Relaxed structures from a DFT study of a vacancy of N at the 180° domain wall on (10-10) in wurtzite AlN

They can include metastable forms and reference structures, such as a clean host or a free molecule. Learned potentials proposed many of the starting structures, and made any amorphous part.

The defect with the wall at one place (Al108N107, charge +1), relaxed in r2SCAN+rVV10:
215
Lattice="9.8285 0 0 0 9.4973 0 -0.001 1.5844 24.7418" pbc="T T T"
N 2.662 2.288 0.949
N 7.576 2.288 0.95
N 2.662 5.453 0.949
N 7.576 5.454 0.95
N 2.662 8.619 0.949
N 7.576 8.619 0.95
Al 4.591 2.288 0.961
Al 9.505 2.288 0.962
Al 4.591 5.454 0.961
Al 9.505 5.454 0.962
Al 4.591 8.619 0.961
Al 9.505 8.619 0.962
N 0.221 0.705 1.848
Al 2.117 0.705 1.838
N 5.135 0.705 1.848
Al 7.031 0.705 1.839
N 0.221 3.871 1.848
Al 2.117 3.871 1.838
N 5.135 3.871 1.848
Al 7.031 3.871 1.838
N 0.221 7.036 1.848
Al 2.117 7.037 1.838
N 5.135 7.036 1.848
Al 7.031 7.037 1.838
N 2.673 0.705 3.672
Al 4.574 0.705 3.68
N 7.587 0.705 3.672
Al 9.489 0.705 3.68
N 2.673 3.871 3.672
Al 4.574 3.871 3.68
N 7.587 3.871 3.672
Al 9.488 3.871 3.68
N 2.673 7.037 3.672
Al 4.574 7.037 3.68
N 7.587 7.037 3.672
Al 9.489 7.037 3.68
N 0.216 2.288 4.588
Al 2.117 2.288 4.577
N 5.13 2.288 4.588
Al 7.031 2.288 4.577
N 0.216 5.454 4.588
Al 2.117 5.454 4.577
N 5.13 5.454 4.588
Al 7.031 5.454 4.577
N 0.215 8.619 4.588
Al 2.117 8.619 4.577
N 5.13 8.619 4.588
Al 7.031 8.619 4.577
N 2.677 2.288 6.412
Al 4.573 2.288 6.419
N 7.592 2.288 6.412
Al 9.487 2.288 6.419
N 2.678 5.454 6.412
Al 4.573 5.454 6.419
N 7.592 5.454 6.412
Al 9.487 5.454 6.419
N 2.677 8.62 6.412
Al 4.573 8.62 6.419
N 7.592 8.619 6.412
Al 9.487 8.62 6.419
N 0.204 0.705 7.31
Al 2.133 0.705 7.296
N 5.118 0.705 7.311
Al 7.047 0.705 7.296
N 0.204 3.871 7.31
Al 2.133 3.871 7.296
N 5.118 3.871 7.311
Al 7.047 3.871 7.296
N 0.204 7.037 7.31
Al 2.134 7.037 7.296
N 5.118 7.037 7.311
Al 7.047 7.037 7.296
Al 0.304 0.705 9.208
N 2.232 0.705 9.211
Al 5.218 0.705 9.21
N 7.147 0.705 9.211
Al 0.304 3.871 9.208
N 2.232 3.871 9.211
Al 5.219 3.871 9.21
N 7.147 3.871 9.211
Al 0.304 7.037 9.207
N 2.231 7.037 9.212
Al 5.218 7.037 9.21
N 7.146 7.037 9.211
Al 2.78 2.288 10.084
N 4.675 2.288 10.11
Al 7.691 2.288 10.085
N 9.588 2.288 10.11
Al 2.78 5.454 10.088
N 4.675 5.453 10.11
Al 7.691 5.454 10.087
N 9.588 5.454 10.108
Al 2.779 8.62 10.088
N 4.675 8.62 10.11
Al 7.691 8.619 10.087
N 9.587 8.62 10.108
Al 0.328 2.288 11.921
N 2.224 2.288 11.932
Al 5.236 2.288 11.928
N 7.137 2.288 11.932
Al 0.325 5.462 11.919
N 2.223 5.452 11.936
Al 5.237 5.456 11.929
N 7.138 5.453 11.934
Al 0.325 8.612 11.92
N 2.223 8.621 11.936
Al 5.237 8.618 11.929
N 7.138 8.62 11.934
Al 2.781 3.869 12.83
Al 7.686 3.87 12.827
N 9.591 3.869 12.843
Al 2.78 7.037 12.838
N 4.682 7.037 12.847
Al 7.689 7.037 12.838
N 9.596 7.037 12.848
Al 2.78 10.204 12.83
Al 7.686 10.203 12.827
N 9.592 10.205 12.844
N 4.683 3.871 12.852
N 4.683 10.203 12.852
Al 0.33 3.936 14.632
Al 0.328 10.141 14.634
N 2.209 3.864 14.678
Al 5.234 3.874 14.669
N 7.157 3.868 14.675
Al 0.326 7.037 14.664
N 2.224 7.037 14.676
Al 5.236 7.037 14.668
N 7.14 7.037 14.674
N 2.209 10.21 14.678
Al 5.234 10.2 14.669
N 7.156 10.206 14.675
Al 2.782 2.288 15.587
N 4.688 2.288 15.587
Al 7.631 2.288 15.586
Al 2.784 5.46 15.594
N 4.685 5.451 15.585
Al 7.687 5.462 15.594
N 9.592 5.454 15.591
Al 2.783 8.615 15.594
N 4.684 8.623 15.585
Al 7.687 8.612 15.594
N 9.592 8.619 15.591
N 2.21 2.289 17.405
Al 5.235 2.288 17.421
N 7.158 2.289 17.408
Al 0.327 5.46 17.423
N 2.226 5.455 17.414
Al 5.236 5.456 17.419
N 7.139 5.454 17.413
Al 0.327 8.614 17.423
N 2.226 8.62 17.414
Al 5.236 8.618 17.419
N 7.139 8.62 17.413
Al 0.333 2.288 17.504
Al 2.784 3.88 18.336
N 4.685 3.868 18.324
Al 7.688 3.881 18.338
N 9.592 3.875 18.327
Al 2.782 7.037 18.337
N 4.683 7.037 18.326
Al 7.691 7.037 18.337
N 9.595 7.037 18.326
Al 2.784 10.194 18.336
N 4.685 10.207 18.324
Al 7.688 10.193 18.338
N 9.592 10.198 18.328
Al 0.322 3.875 20.18
N 2.223 3.871 20.151
Al 5.234 3.871 20.168
N 7.139 3.871 20.152
Al 0.321 7.037 20.167
N 2.223 7.037 20.154
Al 5.234 7.037 20.165
N 7.138 7.037 20.154
Al 0.322 10.199 20.18
N 2.223 10.204 20.151
Al 5.234 10.204 20.168
N 7.139 10.204 20.152
Al 2.782 2.289 21.073
N 4.681 2.289 21.068
Al 7.693 2.289 21.073
N 9.595 2.289 21.067
Al 2.781 5.456 21.073
N 4.681 5.454 21.067
Al 7.692 5.456 21.073
N 9.593 5.455 21.069
Al 2.781 8.619 21.073
N 4.681 8.621 21.067
Al 7.692 8.619 21.073
N 9.594 8.619 21.069
Al 0.321 2.289 22.915
N 2.217 2.289 22.892
Al 5.235 2.289 22.913
N 7.132 2.289 22.892
Al 0.321 5.455 22.914
N 2.217 5.455 22.892
Al 5.235 5.455 22.912
N 7.131 5.455 22.893
Al 0.321 8.62 22.914
N 2.217 8.621 22.892
Al 5.235 8.621 22.912
N 7.131 8.621 22.893
Al 2.761 3.872 23.79
N 4.689 3.872 23.791
Al 7.675 3.872 23.79
N 9.603 3.872 23.791
Al 2.761 7.038 23.79
N 4.689 7.038 23.791
Al 7.675 7.038 23.791
N 9.603 7.038 23.791
Al 2.761 10.204 23.79
N 4.689 10.204 23.791
Al 7.675 10.203 23.79
N 9.603 10.203 23.791

The defect with the wall at one place (Al108N107, charge +1), relaxed in r2SCAN+rVV10:
215
Lattice="9.8285 0 0 0 9.4973 0 -0.001 1.5844 24.7418" pbc="T T T"
N 2.677 2.287 0.956
Al 4.605 2.287 0.955
N 7.592 2.287 0.957
Al 9.519 2.287 0.952
N 2.676 5.452 0.956
Al 4.604 5.452 0.955
N 7.591 5.452 0.956
Al 9.519 5.452 0.953
N 2.676 8.618 0.956
Al 4.604 8.618 0.955
N 7.591 8.618 0.956
Al 9.519 8.618 0.953
Al 2.132 0.704 1.832
Al 7.043 0.704 1.833
Al 2.132 3.869 1.832
Al 7.043 3.87 1.833
Al 2.131 7.035 1.83
Al 7.043 7.035 1.829
N 0.235 0.704 1.853
N 5.148 0.703 1.856
N 0.235 3.87 1.853
N 5.148 3.87 1.856
N 0.234 7.035 1.855
N 5.148 7.035 1.856
N 2.683 0.703 3.679
Al 4.585 0.706 3.674
N 7.599 0.702 3.681
Al 9.497 0.712 3.665
N 2.683 3.87 3.679
Al 4.585 3.868 3.674
N 7.599 3.871 3.681
Al 9.496 3.862 3.664
N 2.684 7.036 3.677
Al 4.585 7.036 3.673
N 7.597 7.036 3.678
Al 9.494 7.036 3.666
N 0.226 2.287 4.594
Al 2.132 2.287 4.583
N 5.139 2.287 4.593
Al 7.041 2.287 4.583
N 0.23 5.455 4.589
Al 2.135 5.453 4.572
N 5.138 5.453 4.597
Al 7.04 5.455 4.575
N 0.23 8.616 4.589
Al 2.135 8.618 4.572
N 5.138 8.618 4.597
Al 7.04 8.617 4.575
N 2.681 2.287 6.42
Al 4.585 2.287 6.413
N 7.597 2.287 6.422
Al 9.495 2.287 6.41
Al 9.492 5.387 6.378
N 2.663 5.457 6.421
Al 4.585 5.45 6.415
N 7.612 5.461 6.424
N 2.663 8.615 6.42
Al 4.586 8.621 6.415
N 7.612 8.611 6.424
Al 9.492 8.683 6.378
N 0.228 0.705 7.337
Al 2.134 0.712 7.34
N 5.136 0.701 7.33
Al 7.037 0.709 7.34
N 0.228 3.869 7.337
Al 2.134 3.862 7.34
N 5.136 3.874 7.33
Al 7.037 3.865 7.34
Al 2.185 7.036 7.332
N 5.132 7.036 7.333
Al 7.038 7.036 7.333
N 2.682 0.705 9.159
Al 4.585 0.706 9.165
N 7.595 0.704 9.16
Al 9.494 0.711 9.17
N 2.681 3.87 9.159
Al 4.585 3.869 9.165
N 7.595 3.87 9.159
Al 9.494 3.864 9.17
N 2.662 7.036 9.155
Al 4.585 7.036 9.167
N 7.611 7.036 9.15
Al 9.489 7.036 9.25
N 0.226 2.287 10.073
Al 2.13 2.287 10.083
N 5.138 2.287 10.072
Al 7.039 2.287 10.083
N 0.229 5.448 10.074
Al 2.133 5.443 10.085
Al 7.037 5.445 10.082
N 5.136 5.457 10.07
N 0.229 8.623 10.074
Al 2.134 8.629 10.085
N 5.136 8.615 10.07
Al 7.037 8.627 10.082
N 2.683 2.287 11.9
Al 4.587 2.287 11.911
N 7.598 2.287 11.9
Al 9.501 2.287 11.913
Al 9.499 5.449 11.926
N 2.683 5.454 11.899
Al 4.587 5.454 11.914
N 7.598 5.454 11.897
N 2.683 8.618 11.899
Al 4.587 8.618 11.914
N 7.598 8.618 11.897
Al 9.499 8.623 11.926
N 0.228 3.869 12.815
Al 2.13 3.869 12.82
N 5.141 3.871 12.813
Al 7.04 3.869 12.819
N 0.227 7.036 12.814
Al 2.129 7.036 12.819
N 5.141 7.036 12.815
Al 7.04 7.036 12.819
N 0.228 10.203 12.815
Al 2.13 10.203 12.82
N 5.141 10.201 12.813
Al 7.04 10.203 12.819
N 2.691 3.87 14.639
N 7.605 3.871 14.638
N 2.691 7.036 14.638
N 7.605 7.036 14.637
N 2.691 10.202 14.639
N 7.605 10.202 14.638
Al 4.587 3.87 14.658
Al 9.501 3.87 14.66
Al 4.587 7.036 14.659
Al 9.501 7.036 14.661
Al 4.587 10.202 14.658
Al 9.501 10.203 14.66
N 0.22 2.287 15.538
Al 2.148 2.288 15.537
N 5.133 2.288 15.537
Al 7.061 2.288 15.536
N 0.219 5.453 15.537
Al 2.148 5.453 15.537
N 5.133 5.453 15.537
Al 7.061 5.453 15.536
N 0.219 8.619 15.537
Al 2.147 8.619 15.537
N 5.133 8.619 15.537
Al 7.061 8.619 15.536
Al 0.319 2.288 17.45
N 2.248 2.288 17.437
Al 5.233 2.288 17.449
N 7.162 2.288 17.437
Al 0.319 5.453 17.449
N 2.247 5.454 17.437
Al 5.233 5.453 17.449
N 7.162 5.454 17.437
Al 0.319 8.619 17.449
N 2.248 8.619 17.437
Al 5.233 8.619 17.449
N 7.162 8.619 17.437
Al 2.793 3.871 18.326
N 4.689 3.871 18.336
Al 7.707 3.871 18.326
N 9.603 3.871 18.336
Al 2.793 7.036 18.326
N 4.689 7.036 18.336
Al 7.707 7.036 18.326
N 9.603 7.036 18.336
Al 2.793 10.202 18.326
N 4.689 10.202 18.336
Al 7.707 10.202 18.326
N 9.603 10.202 18.336
Al 0.336 3.871 20.167
N 2.237 3.871 20.16
Al 5.25 3.871 20.167
N 7.151 3.871 20.159
Al 0.335 7.036 20.167
N 2.237 7.037 20.16
Al 5.25 7.036 20.167
N 7.151 7.036 20.159
Al 0.335 10.202 20.167
N 2.237 10.202 20.159
Al 5.25 10.202 20.167
N 7.151 10.202 20.159
Al 2.793 2.288 21.064
N 4.694 2.288 21.076
Al 7.707 2.288 21.064
N 9.608 2.288 21.075
Al 2.793 5.454 21.065
N 4.694 5.454 21.076
Al 7.707 5.454 21.065
N 9.608 5.454 21.075
Al 2.793 8.619 21.064
N 4.694 8.619 21.076
Al 7.707 8.619 21.064
N 9.608 8.619 21.075
Al 0.336 2.288 22.906
N 2.232 2.288 22.899
Al 5.25 2.288 22.906
N 7.146 2.288 22.899
Al 0.336 5.454 22.906
N 2.232 5.454 22.899
Al 5.25 5.454 22.907
N 7.146 5.454 22.899
Al 0.336 8.62 22.906
N 2.232 8.62 22.899
Al 5.25 8.62 22.906
N 7.146 8.62 22.899
Al 2.777 3.871 23.783
N 4.705 3.871 23.798
Al 7.689 3.871 23.783
N 9.619 3.871 23.797
Al 2.776 7.037 23.782
N 4.705 7.037 23.798
Al 7.69 7.037 23.782
N 9.619 7.037 23.797
Al 2.776 10.203 23.782
N 4.705 10.203 23.798
Al 7.69 10.203 23.782
N 9.619 10.202 23.797

The defect with the wall at one place (Al108N107, charge +1), relaxed in r2SCAN+rVV10:
215
Lattice="9.8285 0 0 0 9.4973 0 -0.001 1.5844 24.7418" pbc="T T T"
N 2.663 2.287 0.951
Al 4.591 2.287 0.958
N 7.577 2.287 0.951
Al 9.506 2.287 0.958
N 2.663 5.453 0.951
Al 4.591 5.453 0.958
N 7.577 5.453 0.951
Al 9.506 5.453 0.958
N 2.663 8.619 0.951
Al 4.591 8.619 0.958
N 7.577 8.619 0.951
Al 9.506 8.619 0.958
N 0.221 0.704 1.85
Al 2.117 0.704 1.835
N 5.136 0.704 1.85
Al 7.031 0.704 1.835
N 0.221 3.87 1.85
Al 2.117 3.87 1.835
N 5.136 3.87 1.85
Al 7.031 3.87 1.835
N 0.221 7.036 1.85
Al 2.117 7.036 1.835
N 5.136 7.036 1.85
Al 7.031 7.036 1.835
N 2.673 0.704 3.673
Al 4.575 0.705 3.677
N 7.588 0.704 3.674
Al 9.489 0.704 3.676
N 2.673 3.87 3.673
Al 4.575 3.87 3.677
N 7.588 3.87 3.674
Al 9.489 3.87 3.676
N 2.673 7.036 3.673
Al 4.575 7.036 3.677
N 7.588 7.036 3.674
Al 9.489 7.036 3.676
N 0.216 2.287 4.589
Al 2.117 2.288 4.574
N 5.13 2.287 4.59
Al 7.031 2.288 4.574
N 0.216 5.453 4.589
Al 2.118 5.453 4.574
N 5.13 5.453 4.59
Al 7.031 5.453 4.574
N 0.216 8.619 4.589
Al 2.118 8.619 4.574
N 5.13 8.619 4.59
Al 7.031 8.619 4.574
N 2.678 2.288 6.413
Al 4.574 2.288 6.416
N 7.592 2.288 6.413
Al 9.487 2.288 6.415
N 2.678 5.453 6.414
Al 4.574 5.453 6.417
N 7.591 5.453 6.414
Al 9.487 5.453 6.414
N 2.678 8.619 6.413
Al 4.574 8.619 6.416
N 7.592 8.619 6.413
Al 9.487 8.619 6.415
N 0.205 0.705 7.312
Al 2.135 0.705 7.29
N 5.117 0.705 7.313
Al 7.045 0.705 7.291
N 0.205 3.871 7.31
Al 2.135 3.87 7.293
N 5.118 3.87 7.313
Al 7.046 3.871 7.293
N 0.205 7.036 7.31
Al 2.135 7.037 7.293
N 5.118 7.037 7.313
Al 7.046 7.036 7.293
Al 0.309 0.705 9.202
N 2.233 0.705 9.211
Al 5.218 0.705 9.208
N 7.146 0.705 9.211
Al 0.305 3.879 9.2
N 2.23 3.869 9.214
Al 5.218 3.873 9.209
N 7.148 3.87 9.212
Al 0.305 7.029 9.2
N 2.23 7.038 9.214
Al 5.218 7.035 9.209
N 7.148 7.037 9.212
Al 2.782 2.286 10.083
N 4.676 2.288 10.114
Al 7.688 2.287 10.08
N 9.585 2.285 10.106
Al 2.781 5.454 10.091
N 4.675 5.454 10.109
Al 7.69 5.454 10.092
N 9.588 5.454 10.111
Al 2.781 8.621 10.083
N 4.676 8.62 10.114
Al 7.688 8.62 10.08
N 9.585 8.622 10.106
Al 0.33 2.35 11.896
N 2.208 2.28 11.938
Al 5.235 2.291 11.932
N 7.155 2.285 11.934
Al 0.327 5.454 11.928
N 2.223 5.454 11.935
Al 5.236 5.454 11.931
N 7.138 5.454 11.934
Al 0.329 8.558 11.897
N 2.208 8.627 11.938
Al 5.235 8.616 11.932
N 7.155 8.623 11.934
N 4.683 3.867 12.844
N 4.683 7.04 12.844
Al 2.78 10.203 12.845
N 4.687 10.203 12.846
Al 7.627 10.203 12.843
Al 2.781 3.876 12.852
Al 7.684 3.879 12.852
N 9.591 3.871 12.85
Al 2.781 7.032 12.852
Al 7.684 7.029 12.851
N 9.591 7.037 12.85
Al 0.326 3.877 14.683
N 2.225 3.871 14.673
Al 5.235 3.873 14.678
N 7.138 3.871 14.673
Al 0.326 7.031 14.683
N 2.225 7.037 14.673
Al 5.235 7.035 14.678
N 7.138 7.037 14.673
N 2.21 10.203 14.664
Al 5.234 10.203 14.681
N 7.157 10.203 14.668
Al 0.333 10.203 14.765
Al 2.783 2.297 15.596
N 4.684 2.284 15.583
Al 7.686 2.298 15.598
N 9.591 2.293 15.587
Al 2.78 5.454 15.597
N 4.681 5.454 15.585
Al 7.69 5.454 15.596
N 9.594 5.454 15.585
Al 2.783 8.611 15.596
N 4.684 8.624 15.583
Al 7.686 8.61 15.598
N 9.591 8.616 15.587
Al 0.323 2.292 17.438
N 2.223 2.288 17.41
Al 5.234 2.288 17.425
N 7.138 2.288 17.412
Al 0.321 5.454 17.425
N 2.223 5.454 17.413
Al 5.235 5.454 17.423
N 7.137 5.454 17.414
Al 0.323 8.616 17.438
N 2.223 8.621 17.41
Al 5.235 8.62 17.425
N 7.138 8.621 17.412
Al 2.779 3.873 18.336
N 4.681 3.871 18.326
Al 7.689 3.873 18.337
N 9.593 3.872 18.328
Al 2.779 7.036 18.336
N 4.681 7.038 18.326
Al 7.689 7.036 18.337
N 9.593 7.036 18.328
Al 2.78 10.203 18.336
N 4.681 10.203 18.327
Al 7.69 10.203 18.336
N 9.595 10.203 18.326
Al 0.319 3.872 20.168
N 2.222 3.871 20.154
Al 5.233 3.871 20.165
N 7.136 3.871 20.155
Al 0.319 7.037 20.168
N 2.222 7.037 20.154
Al 5.233 7.037 20.165
N 7.136 7.037 20.155
Al 0.319 10.203 20.168
N 2.222 10.203 20.154
Al 5.233 10.203 20.166
N 7.137 10.203 20.155
Al 2.779 2.289 21.07
N 4.68 2.288 21.07
Al 7.693 2.289 21.071
N 9.594 2.289 21.07
Al 2.779 5.454 21.07
N 4.679 5.454 21.069
Al 7.692 5.454 21.071
N 9.593 5.454 21.07
Al 2.779 8.62 21.07
N 4.68 8.62 21.07
Al 7.693 8.62 21.071
N 9.594 8.62 21.07
Al 0.321 2.289 22.91
N 2.217 2.289 22.894
Al 5.235 2.289 22.909
N 7.131 2.289 22.894
Al 0.321 5.455 22.91
N 2.217 5.455 22.894
Al 5.235 5.455 22.909
N 7.131 5.455 22.894
Al 0.321 8.62 22.91
N 2.217 8.62 22.894
Al 5.235 8.62 22.909
N 7.131 8.62 22.894
Al 2.762 3.872 23.787
N 4.69 3.872 23.793
Al 7.675 3.872 23.787
N 9.604 3.872 23.793
Al 2.761 7.038 23.787
N 4.69 7.038 23.793
Al 7.675 7.038 23.787
N 9.604 7.038 23.793
Al 2.762 10.203 23.787
N 4.69 10.203 23.793
Al 7.675 10.203 23.787
N 9.604 10.203 23.792

The defect with the wall at one place (Al108N107, charge +1), relaxed in r2SCAN+rVV10:
215
Lattice="9.8285 0 0 0 9.4973 0 -0.001 1.5844 24.7418" pbc="T T T"
N 2.663 2.287 0.951
Al 4.592 2.287 0.958
N 7.577 2.287 0.951
Al 9.506 2.287 0.958
N 2.663 5.453 0.951
Al 4.592 5.453 0.958
N 7.577 5.453 0.951
Al 9.506 5.453 0.958
N 2.663 8.619 0.951
Al 4.592 8.619 0.958
N 7.577 8.619 0.951
Al 9.506 8.619 0.958
N 0.222 0.704 1.849
Al 2.118 0.704 1.836
N 5.136 0.704 1.85
Al 7.032 0.704 1.836
N 0.222 3.87 1.849
Al 2.118 3.87 1.836
N 5.136 3.87 1.85
Al 7.032 3.87 1.836
N 0.222 7.036 1.849
Al 2.118 7.036 1.836
N 5.136 7.036 1.85
Al 7.032 7.036 1.836
N 2.673 0.704 3.674
Al 4.574 0.704 3.676
N 7.588 0.704 3.673
Al 9.489 0.704 3.675
N 2.674 3.87 3.674
Al 4.574 3.87 3.676
N 7.588 3.87 3.673
Al 9.488 3.87 3.675
N 2.674 7.036 3.674
Al 4.574 7.036 3.676
N 7.588 7.036 3.673
Al 9.489 7.036 3.675
N 0.217 2.287 4.588
Al 2.12 2.288 4.579
N 5.131 2.287 4.589
Al 7.034 2.288 4.577
N 0.217 5.453 4.588
Al 2.12 5.453 4.58
N 5.13 5.453 4.59
Al 7.034 5.453 4.578
N 0.217 8.619 4.588
Al 2.12 8.619 4.579
N 5.13 8.619 4.589
Al 7.034 8.619 4.577
N 2.673 2.288 6.417
Al 4.576 2.288 6.411
N 7.587 2.288 6.415
Al 9.491 2.288 6.409
N 2.673 5.453 6.419
Al 4.576 5.453 6.412
N 7.587 5.453 6.415
Al 9.491 5.453 6.408
N 2.673 8.619 6.417
Al 4.576 8.619 6.411
N 7.587 8.618 6.415
Al 9.491 8.618 6.409
N 0.217 0.705 7.329
Al 2.119 0.705 7.313
N 5.128 0.705 7.333
Al 7.028 0.705 7.309
N 0.216 3.87 7.331
Al 2.117 3.87 7.316
N 5.128 3.87 7.333
Al 7.028 3.871 7.312
N 0.216 7.036 7.331
Al 2.117 7.037 7.316
N 5.128 7.037 7.333
Al 7.028 7.035 7.312
N 7.591 0.705 9.149
Al 9.482 0.705 9.143
Al 9.483 3.879 9.148
Al 9.483 7.028 9.148
N 2.679 0.705 9.158
Al 4.578 0.705 9.158
N 2.676 3.866 9.161
Al 4.574 3.871 9.158
N 7.591 3.873 9.153
N 2.676 7.041 9.161
Al 4.574 7.036 9.158
N 7.591 7.034 9.153
N 0.198 2.287 10.046
Al 2.133 2.283 10.034
Al 7.051 2.288 10.024
Al 2.137 5.454 10.04
Al 7.042 5.454 10.037
N 0.198 8.62 10.046
Al 2.133 8.624 10.034
Al 7.051 8.619 10.024
N 5.125 2.288 10.059
N 0.205 5.453 10.055
N 5.115 5.453 10.053
N 5.125 8.619 10.059
Al 0.287 2.335 11.923
N 7.179 2.284 11.947
Al 0.287 8.572 11.924
N 7.179 8.623 11.947
N 2.198 2.277 11.964
Al 5.224 2.289 11.952
Al 0.307 5.454 11.95
N 2.23 5.454 11.956
Al 5.212 5.454 11.951
N 7.143 5.454 11.951
N 2.198 8.63 11.964
Al 5.224 8.618 11.952
Al 2.776 3.872 12.845
N 4.675 3.864 12.844
Al 7.686 3.882 12.846
Al 2.776 7.036 12.845
N 4.675 7.044 12.844
Al 7.686 7.026 12.846
Al 2.778 10.202 12.84
N 4.68 10.202 12.845
Al 7.652 10.202 12.833
N 9.582 3.873 12.857
N 9.582 7.035 12.857
Al 0.329 3.878 14.687
N 2.225 3.871 14.674
Al 5.235 3.872 14.681
N 7.136 3.871 14.672
Al 0.329 7.03 14.687
N 2.225 7.037 14.674
Al 5.235 7.035 14.681
N 7.136 7.037 14.672
N 2.212 10.203 14.668
Al 5.24 10.203 14.68
N 7.164 10.203 14.66
Al 0.343 10.202 14.788
Al 2.785 2.298 15.596
N 4.686 2.283 15.582
Al 7.685 2.298 15.595
N 9.591 2.294 15.589
Al 2.779 5.454 15.595
N 4.681 5.454 15.584
Al 7.688 5.454 15.595
N 9.594 5.454 15.587
Al 2.785 8.61 15.596
N 4.686 8.625 15.582
Al 7.685 8.61 15.595
N 9.592 8.614 15.589
Al 0.324 2.293 17.441
N 2.224 2.288 17.411
Al 5.236 2.288 17.425
N 7.139 2.287 17.411
Al 0.322 5.454 17.426
N 2.224 5.454 17.414
Al 5.235 5.454 17.422
N 7.138 5.454 17.413
Al 0.324 8.615 17.441
N 2.224 8.62 17.411
Al 5.236 8.62 17.425
N 7.139 8.621 17.411
Al 2.78 3.873 18.336
N 4.681 3.87 18.326
Al 7.69 3.873 18.336
N 9.593 3.873 18.329
Al 2.78 7.035 18.336
N 4.681 7.038 18.326
Al 7.69 7.036 18.336
N 9.593 7.036 18.329
Al 2.781 10.203 18.337
N 4.682 10.203 18.327
Al 7.691 10.203 18.336
N 9.596 10.203 18.327
Al 0.319 3.872 20.169
N 2.223 3.871 20.155
Al 5.233 3.871 20.165
N 7.137 3.871 20.155
Al 0.319 7.036 20.169
N 2.223 7.037 20.155
Al 5.233 7.037 20.165
N 7.137 7.037 20.155
Al 0.32 10.203 20.169
N 2.223 10.203 20.154
Al 5.234 10.203 20.166
N 7.138 10.203 20.154
Al 2.78 2.289 21.071
N 4.68 2.288 21.069
Al 7.693 2.289 21.071
N 9.594 2.289 21.07
Al 2.78 5.454 21.071
N 4.68 5.454 21.069
Al 7.693 5.454 21.071
N 9.594 5.454 21.071
Al 2.78 8.62 21.071
N 4.68 8.62 21.07
Al 7.693 8.62 21.07
N 9.594 8.62 21.07
Al 0.321 2.289 22.91
N 2.217 2.289 22.894
Al 5.236 2.289 22.909
N 7.131 2.289 22.894
Al 0.321 5.454 22.91
N 2.217 5.455 22.894
Al 5.235 5.454 22.909
N 7.131 5.454 22.894
Al 0.321 8.62 22.91
N 2.217 8.62 22.894
Al 5.236 8.62 22.909
N 7.131 8.62 22.894
Al 2.762 3.872 23.788
N 4.69 3.872 23.792
Al 7.675 3.872 23.787
N 9.604 3.871 23.792
Al 2.762 7.037 23.788
N 4.69 7.037 23.792
Al 7.675 7.037 23.787
N 9.604 7.037 23.792
Al 2.762 10.203 23.788
N 4.69 10.203 23.793
Al 7.675 10.203 23.787
N 9.604 10.203 23.792
